Computed properties of Ta4GaTeSe3S4 (R3m)

Ta4GaTeSe3S4 was modelled from Ta4GaTe4S4 (F-43m; itself a constructed crystal) by replacing 75% of the Te by Se in an ordered pattern.

Structure relaxed by r2SCAN in our DFT code. Relaxed separately: the hybrid HSE06 (our DFT code) and PBEsol (our DFT code).

Computing times, on virtual CPUs of a shared AMD EPYC server
Method | k-points | One run
r2SCAN (our DFT code) | 5×5×5 | 1.9 min on 1 CPU
r2SCAN (VASP) | 5×5×5 | not given
PBEsol (our DFT code) | 5×5×5 | 56 s on 1 CPU
r2SCAN+SOC (our DFT code) | 5×5×5 | 2.7 min on 2 CPUs
HSE06 (our DFT code) | 5×5×5 | 80 s on 8 CPUs
One run is the wall time to compute the 13-atom cell from scratch, at fixed geometry with those k-points, plus any analysis of its bands, orbitals and charges, which differs between methods.

The formation energy's elemental references include the S8 molecule. HSE06 tends to make a metal's bands too wide and its moments too large, so a GGA is often nearer to measurement. The density of states is a broadened average over interpolated bands, and can be 20% or more from the value at the Fermi level itself.

Property | Method and value
Formation energy (eV/atom) | r2SCAN gives −0.989, HSE06 gives −0.978, PBEsol gives −0.882
Volume per atom (Å³) | r2SCAN gives 22.07, HSE06 gives 21.95, PBEsol gives 21.45
Bulk modulus (GPa) | PBEsol gives 73
Density of states within 0.4 eV of E_F (states/eV per atom) | r2SCAN gives 0.28, HSE06 gives 0.22, PBEsol gives 0.33
Shear modulus (GPa) | PBEsol gives 36
Debye temperature from elasticity (K) | PBEsol gives 260

It has no band gap in r2SCAN, and the states at the Fermi level are mainly Ta d. It has none in HSE06 either.

At 0 K, PBEsol finds no imaginary vibration at the zone centre.

The crystal is trigonal (R3m). Its primitive cell in POSCAR format:
Ta4GaTeSe3S4
1.0
-3.6823 -3.7592 5.262
0 -7.4415 0.0543
3.6823 -3.7592 5.262
S Ga Se Te Ta
4 1 3 1 4
Direct
0.3772 0.8751 0.3772
0.3772 0.3772 0.8751
0.366 0.366 0.366
0.8751 0.3772 0.3772
0.0059 0.0059 0.0059
0.8665 0.4059 0.8665
0.8665 0.8665 0.4059
0.4059 0.8665 0.8665
0.8666 0.8666 0.8666
0.592 0.2049 0.592
0.592 0.592 0.2049
0.604 0.604 0.604
0.2049 0.592 0.592